Relaxed structures from a DFT study of an adlayer of cod on Pt(111)

They can include metastable forms and reference structures, such as a clean host or a free molecule. Learned potentials proposed many of the starting structures, and made any amorphous part.

A slab (C8H12Pt76), relaxed in rev-vdW-DF2 with the first 38 atoms held:
96
Lattice="12.1874 0 0 -6.0937 10.5546 0 0 0 27.5" pbc="T T F"
Pt 0 0 6
Pt 4.811 0.555 6
Pt 9.622 1.111 6
Pt 2.245 1.667 6
Pt 7.056 2.222 6
Pt -0.321 2.777 6
Pt 4.49 3.333 6
Pt 9.301 3.889 6
Pt 1.924 4.444 6
Pt 6.735 5 6
Pt -0.641 5.555 6
Pt 4.169 6.111 6
Pt -3.207 6.666 6
Pt 1.604 7.222 6
Pt 6.414 7.777 6
Pt -0.962 8.333 6
Pt 3.849 8.888 6
Pt -3.528 9.444 6
Pt 1.283 9.999 6
Pt 3.207 0.37 8.283
Pt 8.018 0.926 8.283
Pt 0.641 1.481 8.283
Pt 5.452 2.037 8.283
Pt 10.263 2.592 8.283
Pt 2.886 3.148 8.283
Pt 7.697 3.703 8.283
Pt 0.321 4.259 8.283
Pt 5.132 4.814 8.283
Pt -2.245 5.37 8.283
Pt 2.566 5.925 8.283
Pt 7.377 6.481 8.283
Pt 0 7.036 8.283
Pt 4.811 7.592 8.283
Pt -2.566 8.147 8.283
Pt 2.245 8.703 8.283
Pt -5.132 9.258 8.283
Pt -0.321 9.814 8.283
Pt 4.49 10.369 8.283
Pt 1.616 0.2 10.536
Pt 6.41 0.739 10.518
Pt 11.25 1.308 10.539
Pt 8.675 2.414 10.52
Pt -1.286 4.073 10.541
Pt -1.617 6.828 10.538
Pt 3.222 7.388 10.535
Pt -4.177 7.952 10.539
Pt 0.633 8.51 10.511
Pt 5.466 9.069 10.532
Pt -1.933 9.62 10.525
Pt 2.891 10.184 10.524
Pt 3.86 1.88 10.56
Pt 1.312 3 10.602
Pt 6.09 3.536 10.56
Pt 3.533 4.622 10.598
Pt 8.287 5.179 10.599
Pt 0.978 5.709 10.566
Pt 5.757 6.271 10.622
Pt 0.01 0.012 12.831
Pt 4.808 0.525 12.797
Pt 9.647 1.123 12.818
Pt 2.25 1.655 12.84
Pt 7.111 2.191 12.757
Pt -0.291 2.796 12.848
Pt 9.312 3.897 12.837
Pt -0.643 5.554 12.833
Pt -3.23 6.664 12.847
Pt 1.558 7.265 12.756
Pt 6.417 7.79 12.842
Pt -0.977 8.325 12.82
Pt 3.861 8.922 12.796
Pt -3.529 9.437 12.833
Pt 1.289 10.001 12.813
Pt 4.541 3.298 12.943
Pt 4.142 6.142 12.942
Pt 1.99 4.442 13.1
Pt 6.688 4.997 13.106
H 5.793 2.329 14.936
C 5.191 3.257 14.947
C 3.471 6.209 14.936
H 2.87 7.138 14.914
C 6.138 4.411 15.097
C 2.523 5.055 15.087
H 7.143 4.024 15.34
H 1.517 5.444 15.323
H 3.581 2.031 15.517
H 5.076 7.439 15.514
C 4.016 2.98 15.873
C 4.639 6.49 15.87
C 2.866 3.978 16.095
C 5.79 5.493 16.099
H 1.956 3.388 16.284
H 6.699 6.085 16.288
H 4.451 2.741 16.866
H 4.198 6.73 16.86
H 3.055 4.534 17.036
H 5.599 4.941 17.042

A slab (C8H12Pt76), relaxed in rev-vdW-DF2 with the first 38 atoms held:
96
Lattice="12.1874 0 0 -6.0937 10.5546 0 0 0 27.5" pbc="T T F"
Pt 0 0 6
Pt 4.811 0.555 6
Pt 9.622 1.111 6
Pt 2.245 1.667 6
Pt 7.056 2.222 6
Pt -0.321 2.777 6
Pt 4.49 3.333 6
Pt 9.301 3.889 6
Pt 1.924 4.444 6
Pt 6.735 5 6
Pt -0.641 5.555 6
Pt 4.169 6.111 6
Pt -3.207 6.666 6
Pt 1.604 7.222 6
Pt 6.414 7.777 6
Pt -0.962 8.333 6
Pt 3.849 8.888 6
Pt -3.528 9.444 6
Pt 1.283 9.999 6
Pt 3.207 0.37 8.283
Pt 8.018 0.926 8.283
Pt 0.641 1.481 8.283
Pt 5.452 2.037 8.283
Pt 10.263 2.592 8.283
Pt 2.886 3.148 8.283
Pt 7.697 3.703 8.283
Pt 0.321 4.259 8.283
Pt 5.132 4.814 8.283
Pt -2.245 5.37 8.283
Pt 2.566 5.925 8.283
Pt 7.377 6.481 8.283
Pt 0 7.036 8.283
Pt 4.811 7.592 8.283
Pt -2.566 8.147 8.283
Pt 2.245 8.703 8.283
Pt -5.132 9.258 8.283
Pt -0.321 9.814 8.283
Pt 4.49 10.369 8.283
Pt 1.605 0.186 10.534
Pt 11.209 1.292 10.533
Pt 1.298 2.947 10.538
Pt -1.275 4.061 10.529
Pt 8.347 5.179 10.521
Pt 0.984 5.728 10.532
Pt 5.766 6.299 10.52
Pt -1.592 6.843 10.514
Pt 3.208 7.4 10.533
Pt -4.165 7.965 10.531
Pt 5.435 9.081 10.535
Pt -1.91 9.65 10.547
Pt 6.414 0.755 10.607
Pt 3.883 1.835 10.621
Pt 8.627 2.399 10.575
Pt 6.094 3.501 10.56
Pt 3.559 4.581 10.582
Pt 0.657 8.538 10.554
Pt 2.845 10.189 10.591
Pt -0.002 0.002 12.83
Pt 9.639 1.12 12.838
Pt 2.245 1.657 12.84
Pt -0.304 2.776 12.831
Pt 9.335 3.895 12.817
Pt 1.945 4.428 12.834
Pt 6.751 5.058 12.764
Pt -0.623 5.541 12.82
Pt 4.169 6.117 12.822
Pt -3.202 6.667 12.819
Pt 1.615 7.212 12.82
Pt 6.409 7.792 12.82
Pt -0.97 8.271 12.763
Pt 3.84 8.895 12.834
Pt -3.546 9.438 12.816
Pt 4.801 0.503 13.014
Pt 7.078 2.284 13.01
Pt 4.532 3.297 13.016
Pt 1.255 10.041 13.005
C 6.657 2.881 15.002
C 5.174 3.114 15.04
H 7.147 3.871 15.004
H -1.354 9.451 14.994
C 0.618 10.21 15.033
C -0.865 10.442 14.997
H 4.968 4.173 15.276
H 0.825 9.15 15.265
H 8.65 0.425 15.471
H 3.237 2.35 15.49
C 7.627 0.529 15.87
C 4.262 2.237 15.88
C 4.555 0.736 16.076
C 7.327 2.027 16.078
H 3.585 0.261 16.286
H 8.295 2.504 16.3
H 7.671 0.065 16.876
H 4.229 2.696 16.889
H 5.157 0.604 16.994
H 6.719 2.148 16.993

A slab (C8H12Pt76), relaxed in rev-vdW-DF2 with the first 38 atoms held:
96
Lattice="12.1874 0 0 -6.0937 10.5546 0 0 0 27.5" pbc="T T F"
Pt 0 0 6
Pt 4.811 0.555 6
Pt 9.622 1.111 6
Pt 2.245 1.667 6
Pt 7.056 2.222 6
Pt -0.321 2.777 6
Pt 4.49 3.333 6
Pt 9.301 3.889 6
Pt 1.924 4.444 6
Pt 6.735 5 6
Pt -0.641 5.555 6
Pt 4.169 6.111 6
Pt -3.207 6.666 6
Pt 1.604 7.222 6
Pt 6.414 7.777 6
Pt -0.962 8.333 6
Pt 3.849 8.888 6
Pt -3.528 9.444 6
Pt 1.283 9.999 6
Pt 3.207 0.37 8.283
Pt 8.018 0.926 8.283
Pt 0.641 1.481 8.283
Pt 5.452 2.037 8.283
Pt 10.263 2.592 8.283
Pt 2.886 3.148 8.283
Pt 7.697 3.703 8.283
Pt 0.321 4.259 8.283
Pt 5.132 4.814 8.283
Pt -2.245 5.37 8.283
Pt 2.566 5.925 8.283
Pt 7.377 6.481 8.283
Pt 0 7.036 8.283
Pt 4.811 7.592 8.283
Pt -2.566 8.147 8.283
Pt 2.245 8.703 8.283
Pt -5.132 9.258 8.283
Pt -0.321 9.814 8.283
Pt 4.49 10.369 8.283
Pt 1.613 0.181 10.529
Pt 11.224 1.288 10.529
Pt 8.667 2.399 10.521
Pt 1.301 2.95 10.535
Pt 6.088 3.518 10.519
Pt -1.274 4.071 10.522
Pt 3.532 4.621 10.532
Pt 8.347 5.184 10.523
Pt 0.973 5.744 10.528
Pt 5.775 6.302 10.531
Pt 3.203 7.415 10.527
Pt -4.16 7.971 10.529
Pt 5.441 9.079 10.536
Pt 6.408 0.723 10.57
Pt 3.875 1.804 10.579
Pt -1.582 6.878 10.56
Pt 2.84 10.171 10.578
Pt 0.612 8.533 10.658
Pt -1.886 9.613 10.656
Pt -0.004 0.015 12.833
Pt 9.646 1.116 12.82
Pt 2.263 1.675 12.841
Pt 7.086 2.28 12.765
Pt -0.304 2.771 12.826
Pt 4.495 3.353 12.821
Pt 9.318 3.891 12.821
Pt 1.941 4.434 12.831
Pt 6.732 5.016 12.819
Pt -0.627 5.511 12.785
Pt 4.189 6.12 12.827
Pt -3.228 6.647 12.784
Pt 1.661 7.206 12.805
Pt 6.412 7.789 12.825
Pt 3.855 8.901 12.839
Pt -3.565 9.475 12.808
Pt 4.85 0.586 13.043
Pt 1.284 10.049 13.041
Pt -0.963 8.304 13.154
C 6.93 0.018 15.043
C 5.538 0.614 15.045
H -0.5 6.521 15.1
H -2.57 7.406 15.1
H 7.652 0.844 15.157
H 5.638 1.706 15.162
C -0.486 7.617 15.207
H 1.611 7.558 15.235
C -1.787 8.174 15.206
H -3.271 9.657 15.226
C 0.81 8.039 15.837
C -2.375 9.404 15.834
C 4.518 0.131 16.063
C 1.195 9.501 16.06
H 3.778 0.937 16.194
H 2.29 9.518 16.18
H 0.851 7.515 16.814
H -2.791 9.073 16.807
H 5.047 0.057 17.033
H 0.787 9.839 17.032

A slab (C16H24Pt76), relaxed in rev-vdW-DF2 with the first 38 atoms held:
116
Lattice="12.1874 0 0 -6.0937 10.5546 0 0 0 27.5" pbc="T T F"
Pt 0 0 6
Pt 4.811 0.555 6
Pt 9.622 1.111 6
Pt 2.245 1.667 6
Pt 7.056 2.222 6
Pt -0.321 2.777 6
Pt 4.49 3.333 6
Pt 9.301 3.889 6
Pt 1.924 4.444 6
Pt 6.735 5 6
Pt -0.641 5.555 6
Pt 4.169 6.111 6
Pt -3.207 6.666 6
Pt 1.604 7.222 6
Pt 6.414 7.777 6
Pt -0.962 8.333 6
Pt 3.849 8.888 6
Pt -3.528 9.444 6
Pt 1.283 9.999 6
Pt 3.207 0.37 8.283
Pt 8.018 0.926 8.283
Pt 0.641 1.481 8.283
Pt 5.452 2.037 8.283
Pt 10.263 2.592 8.283
Pt 2.886 3.148 8.283
Pt 7.697 3.703 8.283
Pt 0.321 4.259 8.283
Pt 5.132 4.814 8.283
Pt -2.245 5.37 8.283
Pt 2.566 5.925 8.283
Pt 7.377 6.481 8.283
Pt 0 7.036 8.283
Pt 4.811 7.592 8.283
Pt -2.566 8.147 8.283
Pt 2.245 8.703 8.283
Pt -5.132 9.258 8.283
Pt -0.321 9.814 8.283
Pt 4.49 10.369 8.283
Pt 6.425 0.742 10.515
Pt 3.89 1.896 10.545
Pt 1.264 2.941 10.505
Pt 3.558 4.64 10.532
Pt 0.949 5.742 10.503
Pt -1.615 6.84 10.511
Pt 0.642 8.514 10.512
Pt -1.944 9.635 10.527
Pt 1.574 0.164 10.556
Pt 11.225 1.257 10.59
Pt 8.677 2.398 10.554
Pt 6.102 3.568 10.608
Pt -1.299 4.032 10.602
Pt 8.347 5.138 10.61
Pt 5.785 6.297 10.61
Pt 3.248 7.393 10.559
Pt -4.192 7.934 10.567
Pt 2.915 10.18 10.552
Pt 5.493 9.07 10.659
Pt 2.324 1.636 12.726
Pt 1.902 4.437 12.699
Pt 4.825 0.54 12.812
Pt 7.024 2.215 12.767
Pt -0.632 5.557 12.813
Pt -3.146 6.651 12.793
Pt 1.589 7.233 12.798
Pt -0.956 8.325 12.816
Pt 3.84 8.872 12.84
Pt -3.525 9.428 12.822
Pt 1.265 9.976 12.799
Pt 9.599 1.079 12.937
Pt -0.265 2.749 12.903
Pt 4.517 3.383 13.007
Pt 4.114 6.085 12.983
Pt 6.4 7.728 13.021
Pt 12.172 0.022 13.139
Pt 9.37 3.803 13.064
Pt 6.797 5.009 13.069
H 1.38 2.605 14.848
C 9.185 1.515 14.947
C 0.295 2.386 14.892
H 2.637 5.306 14.925
H 8.101 1.296 14.957
C 4.3 4.012 15.027
C 3.738 5.405 14.955
C 0.134 0.906 15.098
C 9.358 3.002 15.055
C 7.026 5.715 15.066
H 8.128 5.774 15.104
C 6.49 7.117 15.053
H 1.119 0.465 15.332
H 3.492 3.297 15.264
H 8.377 3.437 15.284
H 7.288 7.83 15.331
H 0.042 4.41 15.416
H 4.822 8.38 15.403
H 6.016 2.814 15.479
H 3.414 10.076 15.539
C -0.307 3.44 15.811
C 5.232 7.457 15.842
C 9.82 0.516 15.903
C 5.503 3.694 15.904
C 4.06 6.463 16.007
C -1.824 3.545 16.053
H 3.152 7.081 16.105
C 11.33 0.492 16.17
H -2.053 4.611 16.218
C 6.532 4.795 16.191
H 5.494 10.035 16.513
H 7.409 4.298 16.635
H 0.188 3.33 16.8
H 9.307 0.641 16.88
H 5.111 3.352 16.883
H 5.561 7.738 16.864
H -0.638 1.15 17.034
H 10.118 3.04 17.01
H 6.151 5.444 16.996
H 4.16 5.932 16.972

A slab (C16H24Pt76), relaxed in rev-vdW-DF2 with the first 38 atoms held:
116
Lattice="12.1874 0 0 -6.0937 10.5546 0 0 0 27.5" pbc="T T F"
Pt 0 0 6
Pt 4.811 0.555 6
Pt 9.622 1.111 6
Pt 2.245 1.667 6
Pt 7.056 2.222 6
Pt -0.321 2.777 6
Pt 4.49 3.333 6
Pt 9.301 3.889 6
Pt 1.924 4.444 6
Pt 6.735 5 6
Pt -0.641 5.555 6
Pt 4.169 6.111 6
Pt -3.207 6.666 6
Pt 1.604 7.222 6
Pt 6.414 7.777 6
Pt -0.962 8.333 6
Pt 3.849 8.888 6
Pt -3.528 9.444 6
Pt 1.283 9.999 6
Pt 3.207 0.37 8.283
Pt 8.018 0.926 8.283
Pt 0.641 1.481 8.283
Pt 5.452 2.037 8.283
Pt 10.263 2.592 8.283
Pt 2.886 3.148 8.283
Pt 7.697 3.703 8.283
Pt 0.321 4.259 8.283
Pt 5.132 4.814 8.283
Pt -2.245 5.37 8.283
Pt 2.566 5.925 8.283
Pt 7.377 6.481 8.283
Pt 0 7.036 8.283
Pt 4.811 7.592 8.283
Pt -2.566 8.147 8.283
Pt 2.245 8.703 8.283
Pt -5.132 9.258 8.283
Pt -0.321 9.814 8.283
Pt 4.49 10.369 8.283
Pt 6.411 0.735 10.496
Pt 3.862 1.882 10.532
Pt 6.087 3.547 10.537
Pt -1.612 6.811 10.533
Pt 3.224 7.395 10.52
Pt -4.177 7.954 10.529
Pt 0.636 8.5 10.498
Pt -1.94 9.618 10.514
Pt 1.585 0.208 10.551
Pt 8.705 2.396 10.551
Pt 1.288 2.992 10.615
Pt -1.254 4.038 10.58
Pt 3.527 4.621 10.596
Pt 8.293 5.176 10.57
Pt 0.982 5.698 10.567
Pt 5.76 6.285 10.613
Pt 5.485 9.112 10.565
Pt 2.91 10.214 10.556
Pt 11.218 1.301 10.663
Pt 7.065 2.207 12.694
Pt 3.862 8.872 12.743
Pt 4.81 0.519 12.786
Pt 2.315 1.667 12.773
Pt 9.3 3.957 12.787
Pt -0.629 5.549 12.837
Pt -3.226 6.681 12.84
Pt 1.554 7.246 12.758
Pt 6.43 7.793 12.835
Pt -0.98 8.316 12.81
Pt -3.517 9.428 12.818
Pt 1.246 9.968 12.761
Pt 4.542 3.311 12.942
Pt 4.159 6.133 12.928
Pt 0.021 0.02 13.03
Pt -0.264 2.777 13.035
Pt 9.592 1.123 13.133
Pt 2.014 4.472 13.139
Pt 6.694 4.996 13.102
H 5.759 2.297 14.924
C 5.192 3.247 14.939
C 3.555 6.24 14.933
H 2.973 7.18 14.919
C 0.241 0.653 15.03
C 0.083 2.159 15.025
H 8.033 2.105 15.058
H 1.088 2.589 15.132
C 6.174 4.378 15.083
C 2.583 5.109 15.123
H 2.153 10.426 15.07
H 1.314 0.425 15.155
C 9.213 0.389 15.189
C 9.079 1.794 15.184
H 9.654 3.813 15.22
H 4.097 9.105 15.178
H 7.167 3.969 15.333
H 1.591 5.525 15.375
H 5.25 7.387 15.417
H 3.517 2.104 15.508
C 9.861 2.905 15.826
C 4.754 6.497 15.839
C 4.112 10.011 15.816
C 4.026 3.007 15.89
C -0.817 2.826 16.052
C 5.853 5.455 16.1
C 5.57 10.389 16.059
H -0.469 3.866 16.17
C 2.967 4.081 16.174
H 6.12 9.444 16.201
H 6.781 6.012 16.308
H 2.058 3.56 16.515
H 9.371 3.097 16.803
H 4.355 6.82 16.825
H 3.667 9.688 16.78
H 4.464 2.704 16.865
H 11.745 0.369 17.025
H -0.621 2.334 17.025
H 3.289 4.679 17.049
H 5.619 4.909 17.036

A slab (C16H24Pt76), relaxed in rev-vdW-DF2 with the first 38 atoms held:
116
Lattice="12.1874 0 0 -6.0937 10.5546 0 0 0 27.5" pbc="T T F"
Pt 0 0 6
Pt 4.811 0.555 6
Pt 9.622 1.111 6
Pt 2.245 1.667 6
Pt 7.056 2.222 6
Pt -0.321 2.777 6
Pt 4.49 3.333 6
Pt 9.301 3.889 6
Pt 1.924 4.444 6
Pt 6.735 5 6
Pt -0.641 5.555 6
Pt 4.169 6.111 6
Pt -3.207 6.666 6
Pt 1.604 7.222 6
Pt 6.414 7.777 6
Pt -0.962 8.333 6
Pt 3.849 8.888 6
Pt -3.528 9.444 6
Pt 1.283 9.999 6
Pt 3.207 0.37 8.283
Pt 8.018 0.926 8.283
Pt 0.641 1.481 8.283
Pt 5.452 2.037 8.283
Pt 10.263 2.592 8.283
Pt 2.886 3.148 8.283
Pt 7.697 3.703 8.283
Pt 0.321 4.259 8.283
Pt 5.132 4.814 8.283
Pt -2.245 5.37 8.283
Pt 2.566 5.925 8.283
Pt 7.377 6.481 8.283
Pt 0 7.036 8.283
Pt 4.811 7.592 8.283
Pt -2.566 8.147 8.283
Pt 2.245 8.703 8.283
Pt -5.132 9.258 8.283
Pt -0.321 9.814 8.283
Pt 4.49 10.369 8.283
Pt 1.577 0.151 10.532
Pt 6.44 0.732 10.506
Pt 3.855 1.851 10.485
Pt 8.709 2.411 10.537
Pt 1.269 3 10.516
Pt 6.126 3.522 10.496
Pt 3.526 4.658 10.548
Pt 0.644 8.496 10.532
Pt -1.958 9.613 10.521
Pt 2.913 10.161 10.532
Pt 11.258 1.252 10.581
Pt -1.271 4.108 10.588
Pt 8.349 5.213 10.575
Pt 0.943 5.75 10.587
Pt 5.73 6.303 10.601
Pt -1.64 6.826 10.623
Pt 3.195 7.38 10.637
Pt -4.18 7.943 10.6
Pt 5.47 9.051 10.625
Pt 2.244 1.688 12.682
Pt 4.545 3.3 12.731
Pt 4.856 0.562 12.764
Pt 9.641 1.093 12.842
Pt 7.091 2.215 12.808
Pt -0.34 2.752 12.811
Pt 9.322 3.896 12.849
Pt 6.736 4.946 12.78
Pt -0.994 8.378 12.756
Pt 1.307 10.021 12.801
Pt 1.934 4.399 12.888
Pt 3.841 8.885 12.863
Pt -3.524 9.497 12.913
Pt 1.559 7.243 12.957
Pt 6.374 7.721 12.966
Pt -0.616 5.56 13.066
Pt -3.252 6.726 13.12
Pt -6.054 10.51 13.11
Pt 4.051 6.066 13.152
H 2.904 0.565 14.856
H 3.085 3.286 14.87
C 2.504 4.227 14.898
C 0.887 7.254 14.949
H 0.313 8.2 14.949
C -3.723 10.15 14.899
H 6.192 6.252 15.017
C 6.713 7.224 14.977
C 3.461 5.359 15.127
C -0.09 6.116 15.057
C -4.005 6.952 15.122
C -5.188 10.436 15.072
H 0.768 0.953 15.29
H 0.809 3.063 15.344
H -1.082 6.528 15.291
H 4.454 4.945 15.371
H 8.328 5.891 15.393
H -1.877 9.304 15.446
H 4.899 8.132 15.493
H 2.596 8.342 15.553
C 1.294 3.953 15.782
C -2.906 9.277 15.842
C 2.041 7.459 15.919
C 5.925 8.158 15.889
C 0.195 4.998 16.04
C -3.275 7.816 16.138
C 6.27 9.634 16.125
H -0.746 4.444 16.197
C 3.039 6.336 16.214
H -2.349 7.304 16.445
H 5.326 10.152 16.36
H 3.933 6.8 16.645
H 1.683 3.62 16.768
H -2.858 9.812 16.814
H 5.882 7.669 16.886
H 1.597 7.773 16.888
H 0.401 5.507 17.004
H 2.635 5.703 17.027
H -3.918 7.786 17.04
H -5.296 9.722 17.039

A slab (C16H24Pt76), relaxed in rev-vdW-DF2 with the first 38 atoms held:
116
Lattice="12.1874 0 0 -6.0937 10.5546 0 0 0 27.5" pbc="T T F"
Pt 0 0 6
Pt 4.811 0.555 6
Pt 9.622 1.111 6
Pt 2.245 1.667 6
Pt 7.056 2.222 6
Pt -0.321 2.777 6
Pt 4.49 3.333 6
Pt 9.301 3.889 6
Pt 1.924 4.444 6
Pt 6.735 5 6
Pt -0.641 5.555 6
Pt 4.169 6.111 6
Pt -3.207 6.666 6
Pt 1.604 7.222 6
Pt 6.414 7.777 6
Pt -0.962 8.333 6
Pt 3.849 8.888 6
Pt -3.528 9.444 6
Pt 1.283 9.999 6
Pt 3.207 0.37 8.283
Pt 8.018 0.926 8.283
Pt 0.641 1.481 8.283
Pt 5.452 2.037 8.283
Pt 10.263 2.592 8.283
Pt 2.886 3.148 8.283
Pt 7.697 3.703 8.283
Pt 0.321 4.259 8.283
Pt 5.132 4.814 8.283
Pt -2.245 5.37 8.283
Pt 2.566 5.925 8.283
Pt 7.377 6.481 8.283
Pt 0 7.036 8.283
Pt 4.811 7.592 8.283
Pt -2.566 8.147 8.283
Pt 2.245 8.703 8.283
Pt -5.132 9.258 8.283
Pt -0.321 9.814 8.283
Pt 4.49 10.369 8.283
Pt 6.416 0.73 10.526
Pt 11.224 1.281 10.519
Pt 8.658 2.408 10.522
Pt 1.284 2.948 10.514
Pt -1.287 4.064 10.517
Pt 0.967 5.742 10.508
Pt 5.772 6.288 10.548
Pt 5.46 9.056 10.526
Pt 2.878 10.158 10.532
Pt 1.632 0.16 10.561
Pt 3.873 1.875 10.567
Pt 6.094 3.521 10.562
Pt 3.545 4.622 10.555
Pt 8.362 5.232 10.56
Pt -1.609 6.87 10.564
Pt 3.227 7.372 10.567
Pt -4.131 7.984 10.649
Pt 0.597 8.517 10.568
Pt -1.949 9.618 10.658
Pt 12.152 0.008 12.785
Pt 4.869 0.593 12.807
Pt 9.624 1.099 12.823
Pt 2.245 1.703 12.786
Pt 7.092 2.212 12.816
Pt -0.325 2.76 12.817
Pt 9.314 3.861 12.818
Pt 1.908 4.437 12.785
Pt 6.801 4.999 12.8
Pt -0.611 5.506 12.76
Pt 1.614 7.221 12.8
Pt 6.391 7.743 12.793
Pt 3.844 8.881 12.83
Pt 1.294 9.985 12.838
Pt 4.503 3.365 13.007
Pt 4.167 6.073 12.987
Pt -3.146 6.649 13.04
Pt -0.95 8.293 13.04
Pt -3.537 9.476 13.16
C 4.415 3.982 15.03
C 4.3 5.482 15.011
C -2.474 6.774 15.042
C -1.26 7.679 15.043
H 2.592 0.754 15.104
H -5.31 9.964 15.105
H 4.89 0.216 15.216
H -2.122 5.735 15.157
H -0.365 7.045 15.156
H 6.725 7.617 15.222
C -4.369 9.401 15.211
C -3.232 10.245 15.21
H 5.26 5.935 15.303
H 3.469 3.511 15.353
H 2.181 5.763 15.403
H 6.528 3.944 15.502
H 5.751 2.36 15.556
H 3.191 7.182 15.737
C 5.603 3.422 15.809
C 3.153 6.083 15.819
C -4.654 8.066 15.837
C -1.871 10.134 15.836
C -3.579 7.003 16.062
C -1.164 8.8 16.067
H 8.074 6.047 16.188
H -0.095 9.035 16.196
H 4.153 0.11 16.809
H 7.05 8.284 16.811
H -3.083 7.191 17.035
H -1.494 8.378 17.037
C 5.421 3.532 17.349
C 3.213 5.657 17.312
H 2.917 4.598 17.386
H 4.441 3.097 17.613
H 6.184 2.889 17.817
C 5.547 4.927 17.898
C 4.577 5.853 17.906
H 2.46 6.239 17.867
H 6.529 5.201 18.299
H 4.804 6.848 18.305

A slab (C24H36Pt76), relaxed in rev-vdW-DF2 with the first 38 atoms held:
136
Lattice="12.1874 0 0 -6.0937 10.5546 0 0 0 27.5" pbc="T T F"
Pt 0 0 6
Pt 4.811 0.555 6
Pt 9.622 1.111 6
Pt 2.245 1.667 6
Pt 7.056 2.222 6
Pt -0.321 2.777 6
Pt 4.49 3.333 6
Pt 9.301 3.889 6
Pt 1.924 4.444 6
Pt 6.735 5 6
Pt -0.641 5.555 6
Pt 4.169 6.111 6
Pt -3.207 6.666 6
Pt 1.604 7.222 6
Pt 6.414 7.777 6
Pt -0.962 8.333 6
Pt 3.849 8.888 6
Pt -3.528 9.444 6
Pt 1.283 9.999 6
Pt 3.207 0.37 8.283
Pt 8.018 0.926 8.283
Pt 0.641 1.481 8.283
Pt 5.452 2.037 8.283
Pt 10.263 2.592 8.283
Pt 2.886 3.148 8.283
Pt 7.697 3.703 8.283
Pt 0.321 4.259 8.283
Pt 5.132 4.814 8.283
Pt -2.245 5.37 8.283
Pt 2.566 5.925 8.283
Pt 7.377 6.481 8.283
Pt 0 7.036 8.283
Pt 4.811 7.592 8.283
Pt -2.566 8.147 8.283
Pt 2.245 8.703 8.283
Pt -5.132 9.258 8.283
Pt -0.321 9.814 8.283
Pt 4.49 10.369 8.283
Pt 1.575 0.17 10.549
Pt 6.407 0.744 10.538
Pt 1.271 2.937 10.501
Pt 3.563 4.624 10.531
Pt 0.951 5.736 10.496
Pt -1.599 6.877 10.544
Pt 3.252 7.393 10.545
Pt 0.626 8.516 10.525
Pt 2.918 10.183 10.534
Pt 11.224 1.262 10.586
Pt 3.917 1.866 10.591
Pt 8.672 2.4 10.552
Pt 6.102 3.568 10.609
Pt -1.298 4.041 10.593
Pt 8.352 5.143 10.6
Pt 5.787 6.294 10.606
Pt -4.189 7.934 10.555
Pt -1.934 9.645 10.553
Pt 5.497 9.073 10.652
Pt 2.326 1.644 12.723
Pt 1.91 4.433 12.696
Pt 7.021 2.221 12.764
Pt -0.623 5.555 12.808
Pt -3.146 6.643 12.781
Pt 1.61 7.221 12.764
Pt 3.851 8.871 12.836
Pt -3.558 9.42 12.786
Pt 1.316 9.986 12.753
Pt 9.606 1.091 12.935
Pt -0.265 2.754 12.898
Pt 4.824 0.494 13.009
Pt 4.518 3.387 13.025
Pt 4.128 6.092 12.972
Pt 6.402 7.729 13.011
Pt -0.941 8.332 12.964
Pt 12.16 0.032 13.139
Pt 9.372 3.815 13.052
Pt 6.796 5.01 13.072
H 8.073 1.339 14.937
C 9.161 1.543 14.936
C 0.273 2.393 14.892
H 1.361 2.596 14.854
H 2.642 5.36 14.923
C 9.344 3.03 15.045
C 4.294 4.053 15.032
C 3.744 5.452 14.951
C 6.507 7.137 15.044
C -0.947 8.877 15
C -1.094 10.376 15.014
C 0.089 0.917 15.101
C 7.031 5.729 15.065
H 8.134 5.779 15.104
H 5.946 0.298 15.317
H 3.469 3.361 15.279
H 8.365 3.468 15.277
H 7.31 7.845 15.322
H -1.875 8.383 15.342
H 1.063 0.468 15.35
H 0.037 4.422 15.409
H 4.854 8.418 15.397
H 1.177 8.845 15.418
H -3.199 10.473 15.444
H 5.996 2.841 15.512
H 0.4 7.253 15.466
H 3.369 10.101 15.538
C 0.263 8.313 15.742
H 3.77 1.418 15.796
C -0.321 3.456 15.808
C 5.253 7.492 15.838
C 3.835 0.322 15.858
C 9.774 0.542 15.902
C 5.488 3.731 15.922
C -1.838 3.571 16.044
C 4.072 6.51 16.002
H 3.17 7.137 16.096
C 11.281 0.517 16.177
H -2.062 4.641 16.202
C 6.531 4.823 16.199
H 5.443 10.063 16.53
H 7.403 4.318 16.643
H 0.17 3.345 16.798
H 9.254 0.674 16.875
H 5.089 3.409 16.906
H 5.586 7.77 16.859
H 11.499 1.184 17.034
H 10.098 3.075 17.005
H 6.159 5.482 17.001
H 4.164 5.979 16.969
C 0.127 8.394 17.288
C -2.148 10.436 17.345
H -2.401 9.365 17.411
H -0.829 7.92 17.575
H 0.925 7.77 17.722
C 5.314 0.119 17.913
H 3.182 0.426 17.924
C 0.221 9.783 17.861
H 1.204 10.084 18.242
H 5.517 1.112 18.328
